Relaxed point defects in Al2CO (R-3m)

Each is one defect in a periodic cell, named by the atoms that it adds and removes. Nearby atoms may have rearranged, and its site needn't be the most stable one. Unless it was free, the lattice is the bulk crystal's, which may come from another functional.

One interstitial C atom (Al48C25O24, charge -2), loosely relaxed in r2SCAN:
97
Lattice="-9.1875 -5.3044 0 -9.1875 5.3044 0 3.0625 -3.5363 -9.7519" pbc="T T T"
Al -10.745 -6.169 -9.743
Al -7.724 -6.168 -9.736
Al -4.531 -6.171 -9.742
Al -6.131 -3.577 -9.746
Al -12.188 -3.481 -9.743
Al -9.188 -3.536 -9.731
Al -3.063 -3.538 -9.734
Al -0.057 -3.483 -9.741
Al -10.686 -0.865 -9.746
Al -6.12 1.724 -9.468
O -6.12 -0.483 -8.873
O -6.141 -5.272 -8.815
O -9.243 -5.235 -8.82
O -3.01 -5.24 -8.832
O -7.684 -2.729 -8.822
O -4.571 -2.728 -8.828
O -10.63 -2.634 -8.822
O -1.618 -2.637 -8.823
O -13.317 -2.387 -8.832
O 1.06 -2.382 -8.826
O -9.209 -0.02 -8.82
O -3.029 -0.013 -8.819
C -6.135 1.777 -7.562
Al -3.053 -5.296 -6.951
Al -13.749 -2.623 -7.032
Al 1.481 -2.623 -7.026
Al -6.122 -0.04 -7.044
Al -9.197 -5.296 -6.93
Al -6.133 -5.32 -6.939
Al -10.71 -2.653 -6.935
Al -7.656 -2.668 -6.934
Al -4.584 -2.657 -6.942
Al -1.533 -2.646 -6.937
Al -9.167 0.004 -6.946
Al -3.072 0.018 -6.943
C -12.248 -3.525 -6.151
C -6.119 -3.539 -6.156
C -3.056 -3.535 -6.151
C -13.775 -0.869 -6.164
C -10.715 -0.883 -6.166
C -7.645 -0.895 -6.164
C -4.593 -0.881 -6.167
C -1.536 -0.878 -6.151
C -7.669 -6.181 -6.143
C -9.187 -3.534 -6.133
C -9.194 1.769 -6.15
C -6.13 1.774 -5.922
Al -4.584 -4.423 -4.889
Al -15.326 -1.77 -4.857
Al -12.28 -1.769 -4.889
Al -9.179 -1.783 -4.861
Al -3.056 -1.753 -4.866
Al -6.111 -1.742 -4.89
Al -10.708 0.876 -4.89
Al -7.647 0.874 -4.879
Al -4.61 0.898 -4.88
Al -10.72 -4.418 -4.847
Al -7.665 -4.436 -4.845
Al 0.016 -1.769 -4.843
C -6.14 -5.305 -3.555
C -10.712 -2.668 -3.553
C -7.663 -2.672 -3.553
C -13.796 -2.629 -3.566
C -4.571 -2.643 -3.61
C -1.525 -2.641 -3.555
C -12.246 0.002 -3.579
C -9.186 -0.029 -3.608
C -3.051 0.004 -3.557
C -9.191 -5.305 -3.545
C -6.127 -0.014 -3.533
C -7.674 2.672 -3.506
Al -12.28 -3.515 -2.813
Al -6.092 -3.518 -2.826
Al -13.784 -0.871 -2.799
Al -10.721 -0.896 -2.81
Al -7.658 -0.901 -2.798
Al -4.585 -0.884 -2.801
Al -9.192 1.731 -2.815
Al -12.242 1.773 -2.812
Al -6.133 1.772 -2.796
Al -9.189 -3.555 -2.733
Al -16.861 -0.869 -2.726
Al -1.52 -0.876 -2.741
O -12.391 -3.46 -0.99
O -5.977 -3.456 -0.999
O -9.201 1.589 -0.993
O -10.74 -0.918 -0.927
O -7.652 -0.924 -0.918
O -4.565 -0.856 -0.922
O -13.796 -0.842 -0.922
O -12.212 1.771 -0.93
O -6.16 1.769 -0.918
O -9.186 -3.584 -0.793
O -1.501 -0.857 -0.804
O -16.87 -0.849 -0.796
Al -10.709 2.576 0.001
Al -7.663 2.577 -0.003

One interstitial C atom (Al48C25O24, charge -4), loosely relaxed in r2SCAN:
97
Lattice="-9.1875 -5.3044 0 -9.1875 5.3044 0 3.0625 -3.5363 -9.7519" pbc="T T T"
Al -7.684 -6.284 -9.743
Al -15.215 -3.563 -9.75
Al -4.613 -1.45 -9.665
Al -2.663 -3.277 -9.549
Al -10.889 -5.642 -9.349
O -3.089 -5.173 -8.884
O -10.618 -2.35 -8.87
O -9.035 -0.089 -8.871
O -6.27 -5.407 -8.792
O -9.157 -5.281 -8.794
O -7.767 -2.684 -8.842
O 1.659 -2.73 -8.788
O -13.774 -2.496 -8.787
O -6.1 -0.036 -8.843
O -1.078 -3.214 -8.652
O -5.16 -2.906 -8.714
C -2.973 -1.54 -8.611
O -11.793 -4.363 -8.466
Al -3.073 -5.272 -6.974
Al -10.795 -2.686 -7.008
Al -7.666 -2.673 -6.964
Al -4.565 -2.635 -7.023
Al -1.587 -2.579 -7.039
Al -3.058 -0.112 -7.049
Al -9.187 0.024 -6.996
Al -6.105 -0.012 -6.963
Al -9.186 -5.305 -6.895
Al -6.155 -5.303 -6.925
Al 1.526 -2.675 -6.921
Al -13.769 -2.638 -6.901
C -9.225 -3.523 -6.191
C -13.788 -0.861 -6.155
C -10.73 -0.879 -6.219
C -7.664 -0.889 -6.214
C -6.118 1.762 -6.152
C -7.661 -6.203 -6.138
C -6.144 -3.543 -6.131
C -3.067 -3.535 -6.139
C -4.61 -0.889 -6.126
C -1.499 -0.867 -6.066
C -9.184 1.767 -6.118
C -12.289 -3.514 -6.028
Al -10.759 -4.419 -4.888
Al -4.599 -4.409 -4.899
Al -12.239 -1.772 -4.867
Al -9.206 -1.78 -4.925
Al -6.129 -1.769 -4.912
Al -3.06 -1.767 -4.892
Al -0.006 -1.781 -4.87
Al -7.683 0.846 -4.899
Al -10.71 0.902 -4.932
Al -4.584 0.852 -4.886
Al -7.656 -4.415 -4.849
Al -15.338 -1.778 -4.828
C -6.146 -0.076 -3.662
C -9.168 -5.306 -3.556
C -6.118 -5.3 -3.572
C -10.724 -2.659 -3.578
C -7.675 -2.669 -3.62
C -4.589 -2.667 -3.596
C -1.53 -2.66 -3.597
C -12.259 -0.021 -3.596
C -9.205 -0.011 -3.621
C -3.061 -0.018 -3.573
C -7.669 2.668 -3.56
C -13.831 -2.687 -3.446
Al -12.246 -3.565 -2.761
Al -9.192 -3.539 -2.796
Al -6.132 -3.513 -2.832
Al -13.788 -0.884 -2.782
Al -10.727 -0.892 -2.826
Al -7.693 -0.908 -2.796
Al -4.603 -0.898 -2.831
Al -1.514 -0.894 -2.824
Al -6.204 1.654 -2.804
Al -12.24 1.759 -2.848
Al -9.199 1.751 -2.819
Al -16.824 -0.868 -2.748
O -6.644 1.131 -1.163
O -6.132 -3.419 -0.953
O -8.056 -1.124 -1.031
O -4.468 -0.909 -0.981
O -1.431 -0.925 -0.953
O -9.303 1.705 -0.958
O -12.205 1.794 -1.009
O -12.026 -3.689 -0.938
O -9.191 -3.589 -0.927
O -10.827 -0.903 -0.949
O -16.745 -0.656 -0.903
O -13.76 -0.711 -0.913
Al -7.72 -2.584 -0.014
Al -4.533 -2.528 -0.031
Al -9.341 -0.177 -0.048
Al -2.863 -0.062 -0.032
Al -12.269 0.129 -0.031
Al -15.333 0.261 -0.007
Al -10.668 2.613 -0.011

One interstitial C atom (Al48C25O24, charge +1, atomic moments summing to 0.5 μB), loosely relaxed in r2SCAN:
97
Lattice="-9.1875 -5.3044 0 -9.1875 5.3044 0 3.0625 -3.5363 -9.7519" pbc="T T T"
Al -6.125 -3.565 -9.742
Al -9.184 -3.534 -9.728
Al -3.064 -3.536 -9.727
Al -10.693 -0.873 -9.744
Al -1.556 -0.869 -9.741
Al -6.114 1.761 -9.55
O -13.439 -2.469 -8.867
O 1.172 -2.449 -8.858
O -6.12 -0.383 -8.874
O -9.222 -5.254 -8.817
O -6.13 -5.281 -8.82
O -3.031 -5.263 -8.824
O -7.676 -2.701 -8.817
O -4.572 -2.703 -8.817
O -10.661 -2.648 -8.817
O -1.591 -2.643 -8.818
O -9.209 -0.008 -8.819
O -3.04 -0.007 -8.819
C -6.137 1.794 -7.507
Al -13.641 -2.543 -7.055
Al 1.367 -2.538 -7.052
Al -6.127 -0.147 -7.061
Al -6.133 -5.281 -6.955
Al -3.056 -5.28 -6.952
Al -9.195 0.003 -6.955
Al -3.055 0.015 -6.953
Al -9.2 -5.276 -6.938
Al -7.66 -2.656 -6.94
Al -10.71 -2.643 -6.94
Al -4.587 -2.647 -6.942
Al -1.542 -2.635 -6.942
C -13.793 -0.865 -6.156
C -10.728 -0.879 -6.158
C -7.655 -0.869 -6.154
C -4.592 -0.855 -6.152
C -7.655 -6.173 -6.139
C -12.271 -3.528 -6.137
C -9.192 -3.525 -6.128
C -6.122 -3.521 -6.145
C -3.055 -3.525 -6.141
C -1.528 -0.873 -6.148
C -9.176 1.771 -6.136
C -6.144 1.789 -6.106
Al -4.584 -4.413 -4.863
Al -12.255 -1.761 -4.857
Al -6.117 -1.775 -4.854
Al -10.722 0.873 -4.863
Al -10.706 -4.425 -4.831
Al -7.664 -4.421 -4.829
Al -9.192 -1.786 -4.843
Al -3.043 -1.765 -4.847
Al -0.003 -1.761 -4.823
Al -15.325 -1.692 -4.818
Al -7.714 0.825 -4.819
Al -4.531 0.837 -4.811
C -6.134 -5.31 -3.554
C -13.801 -2.653 -3.617
C -7.66 -2.672 -3.554
C -4.575 -2.652 -3.599
C -1.521 -2.652 -3.551
C -12.249 -0.01 -3.577
C -9.189 -0.033 -3.594
C -6.124 -0.01 -3.583
C -3.049 -0.01 -3.55
C -7.657 2.649 -3.576
C -9.186 -5.315 -3.55
C -10.716 -2.672 -3.549
Al -12.271 -3.528 -2.798
Al -6.097 -3.529 -2.802
Al -13.781 -0.888 -2.789
Al -10.721 -0.9 -2.788
Al -7.654 -0.906 -2.784
Al -4.59 -0.899 -2.785
Al -9.188 1.729 -2.801
Al -12.244 1.761 -2.791
Al -6.128 1.759 -2.794
Al -9.186 -3.56 -2.732
Al -16.854 -0.886 -2.734
Al -1.515 -0.887 -2.732
O -12.373 -3.467 -0.976
O -6.005 -3.477 -0.976
O -9.181 1.632 -0.977
O -13.791 -0.864 -0.925
O -10.73 -0.904 -0.921
O -7.643 -0.909 -0.92
O -4.582 -0.862 -0.922
O -12.222 1.768 -0.921
O -6.15 1.767 -0.925
O -9.186 -3.58 -0.819
O -16.867 -0.873 -0.833
O -1.503 -0.863 -0.825
Al -10.778 -2.622 -0.006
Al -7.598 -2.629 -0.009
Al -15.251 0.033 -0.013
Al -3.12 0.035 -0.007
Al -10.713 2.589 -0.011
Al -7.658 2.585 -0.012

One interstitial C atom (Al48C25O24, charge +3, atomic moments summing to 0.5 μB), loosely relaxed in r2SCAN:
97
Lattice="-9.1875 -5.3044 0 -9.1875 5.3044 0 3.0625 -3.5363 -9.7519" pbc="T T T"
Al -15.301 -3.529 -9.741
Al -9.195 -3.54 -9.741
Al -10.718 -0.884 -9.745
Al -7.653 -0.895 -9.745
O -4.635 -2.674 -8.892
O -1.493 -2.673 -8.892
O -3.066 0.046 -8.896
O -9.201 -5.314 -8.846
O -6.146 -5.308 -8.833
O -3.07 -5.292 -8.844
O -7.665 -2.671 -8.828
O 1.543 -2.668 -8.828
O -13.775 -2.637 -8.827
O -10.733 -2.639 -8.827
O -9.169 -0.004 -8.833
O -6.109 -0.01 -8.843
Al -4.785 -2.761 -7.093
Al -1.343 -2.761 -7.092
Al -3.064 0.225 -7.095
Al -9.25 -5.339 -6.984
Al -6.178 -5.33 -6.956
Al -3.066 -5.234 -6.982
Al -7.703 -2.684 -6.956
Al 1.578 -2.683 -6.954
Al -13.777 -2.594 -6.953
Al -10.725 -2.595 -6.955
Al -9.137 -0.025 -6.956
Al -6.062 -0.034 -6.982
C -3.064 -3.325 -6.345
C -3.065 -1.761 -6.343
C -4.412 -0.985 -6.335
C -1.716 -0.984 -6.343
C -7.72 -6.218 -6.174
C -9.243 -3.571 -6.179
C -7.594 -0.913 -6.177
C -13.779 -0.816 -6.173
C -10.725 -0.814 -6.179
C -6.07 1.734 -6.172
C -6.177 -3.565 -6.135
C -12.251 -3.475 -6.131
C -9.137 1.74 -6.135
Al -7.694 -4.441 -4.88
Al -12.249 -1.727 -4.881
Al -7.622 0.862 -4.878
Al -4.673 -4.451 -4.83
Al -10.729 -4.342 -4.832
Al -15.312 -1.769 -4.836
Al -9.189 -1.774 -4.838
Al -6.192 -1.825 -4.834
Al 0.065 -1.822 -4.832
Al -10.644 0.85 -4.83
Al -4.58 0.964 -4.829
Al -3.064 -1.774 -4.427
C -9.188 -5.305 -3.628
C -6.128 -5.311 -3.58
C -13.781 -2.651 -3.576
C -10.715 -2.651 -3.588
C -7.662 -2.661 -3.588
C -4.598 -2.661 -3.561
C -1.532 -2.658 -3.562
C -12.248 -0.005 -3.626
C -9.186 -0.008 -3.583
C -6.131 -0.002 -3.618
C -3.064 -0.002 -3.553
C -7.654 2.649 -3.577
Al -12.243 -3.516 -2.785
Al -9.185 -3.538 -2.79
Al -6.146 -3.548 -2.782
Al -16.846 -0.877 -2.797
Al -13.776 -0.886 -2.796
Al -10.723 -0.893 -2.794
Al -7.664 -0.891 -2.797
Al -4.653 -0.858 -2.759
Al -1.471 -0.855 -2.757
Al -12.252 1.697 -2.751
Al -9.176 1.755 -2.785
Al -6.13 1.768 -2.793
O -12.227 -3.536 -0.933
O -9.186 -3.54 -0.923
O -6.127 -3.53 -0.926
O -16.862 -0.861 -0.939
O -13.764 -0.866 -0.937
O -10.728 -0.886 -0.931
O -7.664 -0.9 -0.938
O -4.596 -0.9 -0.924
O -1.518 -0.882 -0.918
O -12.25 1.757 -0.909
O -9.21 1.771 -0.934
O -6.127 1.764 -0.925
Al -10.717 -2.661 -0.003
Al -13.77 -2.646 -0.038
Al -7.666 -2.649 -0.002
Al -15.314 0.029 -0.049
Al -9.216 -0.017 -0.048
Al -6.134 -0.011 -0.022
Al -3.036 -0.013 -0.04
Al -7.669 2.661 -0.038

One interstitial C atom (Al48C25O24, charge -1, atomic moments summing to 0.6 μB), relaxed in r2SCAN:
97
Lattice="-9.1875 -5.3044 0 -9.1875 5.3044 0 3.0625 -3.5363 -9.7519" pbc="T T T"
Al -7.721 -6.166 -9.745
Al -4.532 -6.17 -9.749
Al -6.129 -3.573 -9.744
Al -9.188 -3.537 -9.731
Al -3.063 -3.538 -9.73
Al -10.687 -0.871 -9.743
Al -1.558 -0.868 -9.741
Al -6.119 1.739 -9.491
O -13.353 -2.421 -8.851
O -6.121 -0.46 -8.871
O -6.139 -5.273 -8.817
O -9.237 -5.244 -8.82
O -3.016 -5.249 -8.831
O -7.684 -2.722 -8.82
O -4.569 -2.721 -8.823
O -10.641 -2.642 -8.819
O -1.607 -2.641 -8.82
O 1.099 -2.414 -8.845
O -9.208 -0.017 -8.817
O -3.034 -0.011 -8.816
C -6.134 1.802 -7.533
Al -13.716 -2.565 -7.05
Al -3.052 -5.284 -6.952
Al 1.448 -2.564 -7.045
Al -6.125 -0.055 -7.049
Al -9.199 -5.284 -6.933
Al -6.133 -5.298 -6.945
Al -7.659 -2.66 -6.935
Al -10.72 -2.645 -6.934
Al -4.585 -2.649 -6.94
Al -1.527 -2.638 -6.936
Al -9.176 0.004 -6.945
Al -3.068 0.018 -6.942
C -6.121 -3.526 -6.152
C -13.779 -0.854 -6.161
C -10.721 -0.877 -6.165
C -7.646 -0.882 -6.162
C -4.597 -0.868 -6.162
C -1.533 -0.871 -6.15
C -7.665 -6.165 -6.142
C -12.276 -3.521 -6.144
C -9.196 -3.527 -6.132
C -3.049 -3.525 -6.15
C -9.168 1.775 -6.144
C -6.135 1.792 -5.976
Al -4.584 -4.419 -4.882
Al -12.276 -1.764 -4.879
Al -9.185 -1.783 -4.856
Al -6.115 -1.757 -4.879
Al -3.05 -1.756 -4.86
Al -15.326 -1.745 -4.851
Al -10.709 0.876 -4.879
Al -10.718 -4.421 -4.838
Al -7.665 -4.43 -4.838
Al 0.014 -1.764 -4.837
Al -7.658 0.834 -4.849
Al -4.594 0.854 -4.847
C -6.138 -5.308 -3.557
C -10.715 -2.671 -3.55
C -7.664 -2.674 -3.554
C -13.799 -2.647 -3.592
C -4.572 -2.649 -3.609
C -1.521 -2.646 -3.554
C -12.249 -0.004 -3.577
C -9.188 -0.034 -3.602
C -3.05 -0.007 -3.552
C -9.188 -5.31 -3.545
C -6.125 -0.02 -3.538
C -7.665 2.657 -3.539
Al -12.278 -3.525 -2.811
Al -6.094 -3.524 -2.82
Al -13.787 -0.883 -2.802
Al -10.724 -0.898 -2.804
Al -7.658 -0.907 -2.791
Al -4.585 -0.895 -2.793
Al -9.189 1.727 -2.814
Al -12.241 1.768 -2.806
Al -6.131 1.764 -2.794
Al -9.189 -3.559 -2.733
Al -16.856 -0.879 -2.733
Al -1.515 -0.882 -2.738
O -12.388 -3.463 -0.987
O -5.984 -3.465 -0.993
O -9.192 1.6 -0.991
O -13.795 -0.855 -0.928
O -10.738 -0.915 -0.925
O -7.65 -0.921 -0.917
O -4.57 -0.863 -0.921
O -12.215 1.768 -0.927
O -6.157 1.768 -0.92
O -9.185 -3.584 -0.798
O -16.87 -0.861 -0.808
O -1.5 -0.862 -0.808
Al -15.247 0.044 -0.005
Al -3.123 0.043 -0.001
Al -10.708 2.576 -0.002
Al -7.663 2.577 -0.003

One interstitial Al atom (Al49C24O24, charge +3), loosely relaxed in r2SCAN:
97
Lattice="-9.1875 -5.3044 0 -9.1875 5.3044 0 3.0625 -3.5363 -9.7519" pbc="T T T"
Al -10.7 -6.166 -9.739
Al -7.657 -6.186 -9.736
Al -4.613 -6.205 -9.732
Al -12.251 -3.533 -9.737
Al -9.19 -3.53 -9.741
Al -6.163 -3.524 -9.734
Al 0.037 -3.544 -9.736
Al -10.701 -0.906 -9.742
Al -7.657 -0.881 -9.735
Al -4.614 -0.855 -9.728
Al -6.125 1.769 -9.73
O -9.187 -5.304 -8.823
O -6.121 -5.282 -8.825
O -3.068 -5.322 -8.772
O 1.539 -2.664 -8.809
O -13.785 -2.644 -8.81
O -10.724 -2.65 -8.827
O -7.661 -2.638 -8.81
O -4.639 -2.612 -8.757
O -1.494 -2.642 -8.78
O -9.197 0 -8.815
O -6.125 0.005 -8.795
O -3.063 -0.028 -8.816
Al -3.072 -3.517 -8.377
Al -6.142 -5.29 -6.951
Al -10.722 -2.658 -6.952
Al -9.181 -5.284 -6.944
Al -13.793 -2.645 -6.932
Al -7.672 -2.644 -6.927
Al -1.378 -2.569 -6.859
Al 1.547 -2.647 -6.93
Al -9.178 -0.008 -6.934
Al -6.129 0.019 -6.9
Al -3.06 0.015 -6.94
Al -3.068 -5.445 -6.836
Al -4.731 -2.563 -6.819
C -3.054 -3.512 -6.475
C -7.662 -6.179 -6.162
C -12.25 -3.52 -6.169
C -9.197 -3.527 -6.156
C -6.162 -3.548 -6.112
C -13.822 -0.881 -6.125
C -10.695 -0.899 -6.125
C -7.645 -0.876 -6.101
C -4.597 -0.836 -6.063
C -1.525 -0.845 -6.13
C -9.158 1.754 -6.125
C -6.124 1.772 -6.094
Al -10.698 -4.412 -4.863
Al -7.68 -4.421 -4.857
Al -9.235 -1.808 -4.897
Al -15.326 -1.72 -4.9
Al -3.004 -1.717 -4.882
Al -7.72 0.931 -4.89
Al -4.507 0.949 -4.905
Al -4.682 -4.477 -4.816
Al -12.239 -1.81 -4.821
Al -6.184 -1.813 -4.837
Al 0.044 -1.721 -4.823
Al -10.656 0.846 -4.829
C -4.591 -2.696 -3.655
C -9.182 -5.307 -3.564
C -6.129 -5.313 -3.552
C -10.717 -2.653 -3.557
C -7.665 -2.684 -3.589
C -1.545 -2.653 -3.616
C -13.743 -2.647 -3.594
C -12.254 0.004 -3.626
C -9.218 0.022 -3.594
C -3.029 0.017 -3.607
C -7.682 2.675 -3.593
C -6.135 -0.019 -3.242
Al -7.812 -0.961 -2.861
Al -4.459 -0.969 -2.897
Al -6.123 1.914 -2.883
Al -12.235 -3.545 -2.769
Al -9.197 -3.549 -2.778
Al -6.13 -3.544 -2.781
Al -16.844 -0.87 -2.768
Al -13.773 -0.883 -2.789
Al -10.737 -0.881 -2.79
Al -1.518 -0.885 -2.791
Al -12.248 1.756 -2.814
Al -9.199 1.783 -2.785
Al -6.119 -0.014 -1.34
O -4.551 -0.917 -0.96
O -12.257 -3.554 -0.896
O -9.189 -3.531 -0.899
O -6.125 -3.503 -0.904
O -16.842 -0.88 -0.892
O -13.778 -0.886 -0.91
O -10.73 -0.867 -0.91
O -7.697 -0.888 -0.939
O -1.527 -0.892 -0.908
O -12.252 1.77 -0.921
O -9.18 1.774 -0.903
O -6.122 1.792 -0.946

One interstitial Al atom (Al49C24O24, charge +2, atomic moments summing to 0.5 μB), loosely relaxed in r2SCAN:
97
Lattice="-9.1875 -5.3044 0 -9.1875 5.3044 0 3.0625 -3.5363 -9.7519" pbc="T T T"
Al -10.7 -6.159 -9.74
Al -7.657 -6.186 -9.737
Al -4.616 -6.212 -9.732
Al -12.251 -3.533 -9.736
Al -9.189 -3.529 -9.742
Al -6.167 -3.524 -9.735
Al 0.04 -3.542 -9.735
Al -10.701 -0.914 -9.739
Al -7.656 -0.88 -9.735
Al -4.614 -0.847 -9.73
Al -6.125 1.768 -9.729
O -3.067 -5.468 -8.753
O -9.185 -5.291 -8.822
O -6.149 -5.298 -8.808
O -13.794 -2.655 -8.807
O -10.715 -2.66 -8.825
O 1.551 -2.667 -8.806
O -7.672 -2.639 -8.808
O -1.377 -2.572 -8.764
O -9.17 -0.016 -8.796
O -6.129 0.017 -8.79
O -3.065 0.008 -8.795
O -4.747 -2.55 -8.745
Al -3.067 -3.526 -8.532
Al -10.721 -2.658 -6.951
Al -3.068 -5.446 -6.874
Al -9.184 -5.286 -6.947
Al -6.144 -5.292 -6.949
Al 1.544 -2.65 -6.929
Al -13.795 -2.645 -6.929
Al -7.67 -2.646 -6.927
Al -4.724 -2.564 -6.86
Al -1.384 -2.57 -6.891
Al -9.176 -0.01 -6.928
Al -6.127 0.018 -6.895
Al -3.06 0.016 -6.933
C -3.055 -3.516 -6.583
C -7.664 -6.181 -6.162
C -12.251 -3.518 -6.164
C -9.197 -3.529 -6.155
C -6.156 -3.546 -6.115
C -13.821 -0.881 -6.124
C -10.697 -0.899 -6.123
C -7.642 -0.878 -6.091
C -4.599 -0.84 -6.055
C -1.525 -0.848 -6.128
C -9.163 1.755 -6.124
C -6.125 1.77 -6.086
Al -10.7 -4.416 -4.861
Al -7.678 -4.418 -4.859
Al -9.231 -1.804 -4.887
Al -15.323 -1.725 -4.892
Al -3.013 -1.706 -4.882
Al -7.727 0.935 -4.877
Al -4.506 0.947 -4.889
Al -4.683 -4.476 -4.83
Al -12.242 -1.804 -4.828
Al -6.176 -1.824 -4.837
Al 0.041 -1.725 -4.832
Al -10.651 0.84 -4.841
C -4.589 -2.69 -3.663
C -9.181 -5.306 -3.564
C -6.127 -5.315 -3.555
C -10.714 -2.653 -3.559
C -7.665 -2.682 -3.592
C -1.548 -2.652 -3.626
C -13.745 -2.648 -3.596
C -12.253 0.006 -3.632
C -9.215 0.02 -3.595
C -3.034 0.016 -3.605
C -7.681 2.675 -3.596
C -6.135 -0.014 -3.135
Al -4.465 -0.966 -2.857
Al -12.234 -3.542 -2.773
Al -9.194 -3.548 -2.775
Al -6.129 -3.545 -2.787
Al -7.806 -0.96 -2.829
Al -16.844 -0.872 -2.769
Al -13.77 -0.884 -2.79
Al -10.735 -0.88 -2.79
Al -1.52 -0.884 -2.792
Al -12.25 1.758 -2.82
Al -9.202 1.785 -2.79
Al -6.122 1.916 -2.847
Al -6.124 -0.003 -1.186
O -7.813 -0.957 -0.957
O -4.443 -0.98 -0.973
O -6.124 1.938 -0.966
O -12.229 -3.537 -0.914
O -9.192 -3.544 -0.899
O -6.124 -3.537 -0.924
O -16.85 -0.87 -0.895
O -13.77 -0.875 -0.913
O -10.741 -0.863 -0.913
O -1.517 -0.891 -0.911
O -12.247 1.758 -0.926
O -9.206 1.791 -0.922

O in place of one C atom (Al48C23O25, charge +2), loosely relaxed in r2SCAN:
96
Lattice="-9.1875 -5.3044 0 -9.1875 5.3044 0 3.0625 -3.5363 -9.7519" pbc="T T T"
Al -9.187 -3.534 -9.74
Al -6.123 -3.526 -9.75
Al -3.065 -3.529 -9.746
Al -10.727 -0.886 -9.744
Al -1.533 -0.886 -9.75
O -13.781 -2.657 -8.852
O 1.522 -2.646 -8.852
O -9.179 -5.305 -8.822
O -6.122 -5.293 -8.837
O -3.072 -5.308 -8.822
O -10.727 -2.663 -8.824
O -1.531 -2.653 -8.829
O -7.652 -2.638 -8.825
O -4.59 -2.639 -8.828
O -9.2 0.003 -8.837
O -6.129 0.001 -8.849
O -3.06 -0.006 -8.839
Al -6.124 -5.279 -6.964
Al -13.751 -2.633 -7.007
Al 1.496 -2.628 -7.007
Al -9.209 -0.004 -6.964
Al -6.127 -0.034 -7.006
Al -3.045 -0.007 -6.965
Al -9.172 -5.306 -6.945
Al -3.079 -5.309 -6.946
Al -10.733 -2.66 -6.945
Al -1.52 -2.657 -6.947
Al -7.655 -2.63 -6.945
Al -4.593 -2.631 -6.947
O -6.13 1.774 -6.699
C -7.62 -6.217 -6.165
C -12.299 -3.546 -6.165
C -9.187 -3.53 -6.16
C -6.124 -3.519 -6.159
C -3.063 -3.531 -6.162
C -13.818 -0.915 -6.167
C -10.731 -0.886 -6.161
C -1.521 -0.885 -6.161
C -7.648 -0.83 -6.166
C -4.606 -0.831 -6.166
C -9.143 1.761 -6.165
Al -10.693 -4.43 -4.857
Al -7.657 -4.385 -4.857
Al -4.592 -4.387 -4.855
Al -12.252 -1.766 -4.872
Al -9.216 -1.78 -4.855
Al -6.126 -1.764 -4.871
Al -3.038 -1.784 -4.855
Al -0.001 -1.766 -4.874
Al -10.75 0.873 -4.855
Al -15.311 -1.568 -4.773
Al -7.83 0.787 -4.771
Al -4.425 0.785 -4.772
C -13.793 -2.656 -3.651
C -6.127 0.009 -3.651
C -7.649 2.647 -3.65
C -9.185 -5.303 -3.585
C -10.724 -2.654 -3.584
C -1.531 -2.655 -3.584
C -7.657 -2.647 -3.583
C -4.593 -2.648 -3.584
C -12.255 0 -3.586
C -6.125 -5.287 -3.544
C -9.205 -0.009 -3.546
C -3.051 -0.008 -3.545
Al -12.246 -3.521 -2.79
Al -9.188 -3.532 -2.794
Al -6.125 -3.517 -2.788
Al -16.859 -0.882 -2.793
Al -13.766 -0.882 -2.787
Al -10.737 -0.89 -2.786
Al -7.652 -0.894 -2.787
Al -4.604 -0.896 -2.787
Al -1.519 -0.891 -2.792
Al -12.253 1.768 -2.789
Al -9.197 1.781 -2.79
Al -6.127 1.768 -2.844
O -12.265 -3.523 -0.926
O -9.188 -3.528 -0.922
O -6.122 -3.532 -0.918
O -16.844 -0.894 -0.93
O -13.774 -0.893 -0.921
O -10.722 -0.874 -0.914
O -7.645 -0.873 -0.922
O -4.612 -0.878 -0.922
O -1.537 -0.882 -0.923
O -12.254 1.768 -0.915
O -9.179 1.776 -0.926
O -6.123 1.767 -0.946
Al -9.191 -5.303 -0.027
Al -10.72 -2.639 -0.007
Al -7.655 -2.643 -0.007
Al -15.307 -0.004 -0.013
Al -3.075 0 -0.013
Al -7.647 2.648 -0.013
Al -10.727 2.653 -0.007
